Relaxed structures: P-3m1 Rb2PtC2(10-10) on R-3 CaSnO3(10-14)

3 cells of Rb2PtC2(10-10) on 2 of CaSnO3(10-14), with [1-210] along [1-210]; the film is strained by +4.5% and +2.8% in the plane and −2.0% along its normal. The learned potential PET-MAD placed the film on the substrate, for up to three pairs of terminations. DFT then relaxed up to 6 Å on each side of the interface, with the rest of the substrate held and the rest of the film rigid, and the same atoms of each slab alone.

The interface (30 C, 28 Ca, 84 O, 15 Pt, 30 Rb and 28 Sn atoms), relaxed in r2SCAN+rVV10:
215
Lattice="5.5036 0 0 0 16.2775 0 0 0 57.6" pbc="T T F"
O 3.832 0.21 7.139
O 3.832 8.349 7.139
O 0.91 1.284 7.849
O 5.064 5.6 7.763
O 0.91 9.422 7.849
O 5.064 13.739 7.763
Sn 5.427 7.565 8.108
Sn 5.427 15.704 8.108
Ca 5.488 3.33 8.219
Ca 5.488 11.469 8.219
Ca 2.918 5.326 8.523
Ca 2.918 13.464 8.523
Sn 2.73 0.902 8.66
Sn 2.73 9.041 8.66
O 3.362 2.914 8.86
O 3.362 11.053 8.86
O 1.753 7.175 8.991
O 1.753 15.313 8.991
O 4.33 8.088 9.757
O 4.33 16.227 9.757
O 1.128 4.163 9.988
O 1.128 12.302 9.988
O 2.09 1.298 10.664
O 3.705 5.09 10.715
O 2.09 9.437 10.664
O 3.705 13.229 10.715
Sn 2.743 3.206 10.93
Sn 2.743 11.345 10.93
Ca 2.737 7.132 11.197
Ca 2.737 15.271 11.197
Ca 0.01 0.783 11.463
Ca 0.01 8.922 11.463
Sn 0.004 4.688 11.64
Sn 0.004 12.827 11.64
O 4.544 2.817 11.849
O 4.544 10.956 11.849
O 0.659 6.604 11.954
O 0.659 14.743 11.954
O 1.628 3.708 12.6
O 1.628 11.846 12.6
O 3.876 7.909 12.981
O 3.876 16.048 12.981
O 4.838 5.008 13.64
O 4.838 13.147 13.64
O 0.962 0.671 13.702
O 0.962 8.81 13.702
Sn 0 6.93 13.931
Sn 0 15.069 13.931
Ca 0 2.704 14.128
Ca 0 10.842 14.128
Ca 2.752 4.496 14.431
Ca 2.752 12.634 14.431
Sn 2.752 0.269 14.627
Sn 2.752 8.408 14.627
O 3.418 2.191 14.918
O 1.79 6.528 14.857
O 3.418 10.33 14.918
O 1.79 14.667 14.857
O 4.379 7.429 15.578
O 4.379 15.568 15.578
O 1.124 3.492 15.959
O 1.124 11.63 15.959
O 2.086 0.591 16.618
O 2.086 8.73 16.618
O 3.713 4.393 16.68
O 3.713 12.531 16.68
Sn 2.752 2.513 16.909
Sn 2.752 10.652 16.909
Ca 2.752 6.425 17.105
Ca 2.752 14.564 17.105
Ca 0 0.079 17.409
Ca 0 8.217 17.409
Sn 0 3.991 17.605
Sn 0 12.13 17.605
O 4.542 2.111 17.834
O 4.542 10.25 17.834
O 0.666 5.913 17.896
O 0.666 14.052 17.896
O 1.628 3.012 18.555
O 1.628 11.151 18.555
O 3.876 7.213 18.936
O 3.876 15.352 18.936
O 4.838 4.312 19.596
O 4.838 12.451 19.596
O 0.962 8.114 19.657
O 0.962 16.253 19.657
Sn 0 6.234 19.887
Sn 0 14.373 19.887
Ca 0 2.008 20.083
Ca 0 10.147 20.083
Ca 2.752 3.8 20.386
Ca 2.752 11.939 20.386
Sn 2.752 7.713 20.582
Sn 2.752 15.851 20.582
O 1.79 5.833 20.812
O 1.79 13.972 20.812
O 3.418 1.496 20.873
O 3.418 9.634 20.873
O 4.379 6.734 21.533
O 4.379 14.872 21.533
O 1.124 2.796 21.914
O 1.124 10.935 21.914
O 2.101 8.041 22.573
O 3.722 11.82 22.65
O 2.098 16.186 22.563
O 3.721 3.697 22.676
Sn 2.751 1.824 22.874
Sn 2.754 9.961 22.877
Ca 2.743 13.848 23.035
Ca 2.761 5.728 23.076
Ca 0.027 7.489 23.305
Ca 0.011 15.666 23.298
Sn 0.015 3.3 23.594
Sn 0.015 11.438 23.567
O 4.557 1.427 23.797
O 4.578 9.538 23.753
O 0.649 13.35 23.813
O 0.668 5.208 23.867
O 1.636 2.357 24.538
O 1.656 10.508 24.549
O 3.913 14.7 24.734
O 3.944 6.565 24.824
O 0.977 15.606 25.522
O 1.041 7.467 25.572
O 4.856 11.725 25.611
O 4.884 3.603 25.695
Sn 0.01 13.726 25.793
Sn 0.05 5.606 25.865
Ca 5.38 9.351 25.891
Ca 5.357 1.192 25.983
Ca 2.747 3.116 26.387
Ca 2.775 11.323 26.445
Sn 2.807 15.19 26.376
Sn 2.85 7.057 26.488
O 1.813 13.358 26.619
O 3.245 0.844 26.706
O 1.856 5.205 26.706
O 3.321 9.004 26.812
O 4.371 14.311 27.32
O 4.461 6.248 27.443
Rb 4.947 4.399 29.523
Rb 4.73 8.78 29.491
Rb 4.942 14.802 29.833
C 2.176 0.255 30.903
Pt 2.168 2.338 30.853
C 2.156 4.392 30.906
C 2.122 5.674 30.935
Pt 2.076 7.73 30.916
C 2.079 9.812 30.868
C 2.123 11.097 30.866
Pt 2.166 13.158 30.934
C 2.183 15.251 30.951
Rb 4.92 1.071 32.395
Rb 4.902 11.729 32.361
Rb 4.86 6.385 32.513
Rb 2.147 3.918 33.962
Rb 2.143 9.421 33.955
Rb 2.155 14.775 33.974
Pt 4.936 2.513 35.445
C 4.883 4.592 35.44
Pt 4.936 7.939 35.445
C 4.883 10.018 35.44
Pt 4.936 13.364 35.445
C 4.883 15.444 35.44
C 4.99 0.441 35.451
C 4.99 5.867 35.451
C 4.99 11.292 35.451
Rb 2.188 1.036 36.938
Rb 2.188 6.462 36.938
Rb 2.188 11.888 36.938
Rb 4.923 4.01 38.495
Rb 4.923 9.435 38.495
Rb 4.923 14.861 38.495
C 2.238 0.441 39.995
Pt 2.185 2.513 39.989
C 2.131 4.592 39.983
C 2.238 5.867 39.995
Pt 2.185 7.939 39.989
C 2.131 10.018 39.983
C 2.238 11.292 39.995
Pt 2.185 13.364 39.989
C 2.131 15.444 39.983
Rb 4.939 1.036 41.482
Rb 4.939 6.462 41.482
Rb 4.939 11.888 41.482
Rb 2.172 4.01 43.039
Rb 2.172 9.435 43.039
Rb 2.172 14.861 43.039
C 4.99 0.441 44.539
Pt 4.936 2.513 44.533
C 4.883 4.592 44.527
C 4.99 5.867 44.539
Pt 4.936 7.939 44.533
C 4.883 10.018 44.527
C 4.99 11.292 44.539
Pt 4.936 13.364 44.533
C 4.883 15.444 44.527
Rb 2.225 1.118 45.997
Rb 2.225 6.543 45.997
Rb 2.225 11.969 45.997
Rb 4.99 4.065 47.506
Rb 4.99 9.491 47.506
Rb 4.99 14.917 47.506
C 2.252 0.735 49.015
Pt 2.251 2.806 49.03
C 2.25 4.882 49.021
C 2.252 6.161 49.015
Pt 2.251 8.231 49.03
C 2.25 10.308 49.021
C 2.252 11.587 49.015
Pt 2.251 13.657 49.03
C 2.25 15.733 49.021
Rb 5.002 1.065 50.352
Rb 5.002 6.491 50.352
Rb 5.002 11.917 50.352

The strained slab of P-3m1 Rb2PtC2(10-10) alone (30 C, 15 Pt and 30 Rb atoms), relaxed in r2SCAN+rVV10:
75
Lattice="5.5036 0 0 0 16.2775 0 0 0 34.56" pbc="T T F"
Rb 4.902 3.937 6.915
Rb 4.902 9.363 6.913
Rb 4.901 14.791 6.914
C 2.15 0.166 8.218
Pt 2.151 2.237 8.224
C 2.15 4.309 8.224
C 2.151 5.591 8.217
Pt 2.151 7.663 8.224
C 2.15 9.735 8.223
C 2.15 11.017 8.218
Pt 2.151 13.089 8.224
C 2.15 15.161 8.224
Rb 4.906 0.974 9.752
Rb 4.906 6.4 9.751
Rb 4.906 11.825 9.751
Rb 2.164 3.948 11.261
Rb 2.165 9.373 11.261
Rb 2.164 14.798 11.261
C 5.008 0.485 12.75
Pt 4.954 2.557 12.744
C 4.901 4.636 12.738
C 5.008 5.911 12.75
Pt 4.954 7.983 12.744
C 4.901 10.062 12.738
C 5.008 11.337 12.75
Pt 4.954 13.409 12.744
C 4.901 15.488 12.738
Rb 2.205 1.081 14.237
Rb 2.205 6.507 14.237
Rb 2.205 11.932 14.237
Rb 4.941 4.054 15.793
Rb 4.941 9.48 15.793
Rb 4.941 14.906 15.793
C 2.256 0.485 17.294
Pt 2.202 2.557 17.287
C 2.149 4.636 17.282
C 2.256 5.911 17.294
Pt 2.202 7.983 17.287
C 2.149 10.062 17.282
C 2.256 11.337 17.294
Pt 2.202 13.409 17.287
C 2.149 15.488 17.282
Rb 4.957 1.081 18.781
Rb 4.957 6.507 18.781
Rb 4.957 11.932 18.781
Rb 2.189 4.054 20.337
Rb 2.189 9.48 20.337
Rb 2.189 14.906 20.337
C 5.008 0.485 21.837
Pt 4.954 2.557 21.831
C 4.901 4.636 21.826
C 5.008 5.911 21.837
Pt 4.954 7.983 21.831
C 4.901 10.062 21.826
C 5.008 11.337 21.837
Pt 4.954 13.409 21.831
C 4.901 15.488 21.826
Rb 2.243 1.162 23.295
Rb 2.243 6.588 23.295
Rb 2.243 12.014 23.295
Rb 5.007 4.11 24.805
Rb 5.007 9.536 24.805
Rb 5.007 14.961 24.805
C 2.269 0.78 26.313
Pt 2.268 2.85 26.329
C 2.268 4.926 26.32
C 2.269 6.205 26.313
Pt 2.268 8.276 26.329
C 2.268 10.352 26.32
C 2.269 11.631 26.313
Pt 2.268 13.702 26.329
C 2.268 15.778 26.32
Rb 5.019 1.11 27.651
Rb 5.019 6.536 27.651
Rb 5.019 11.962 27.651
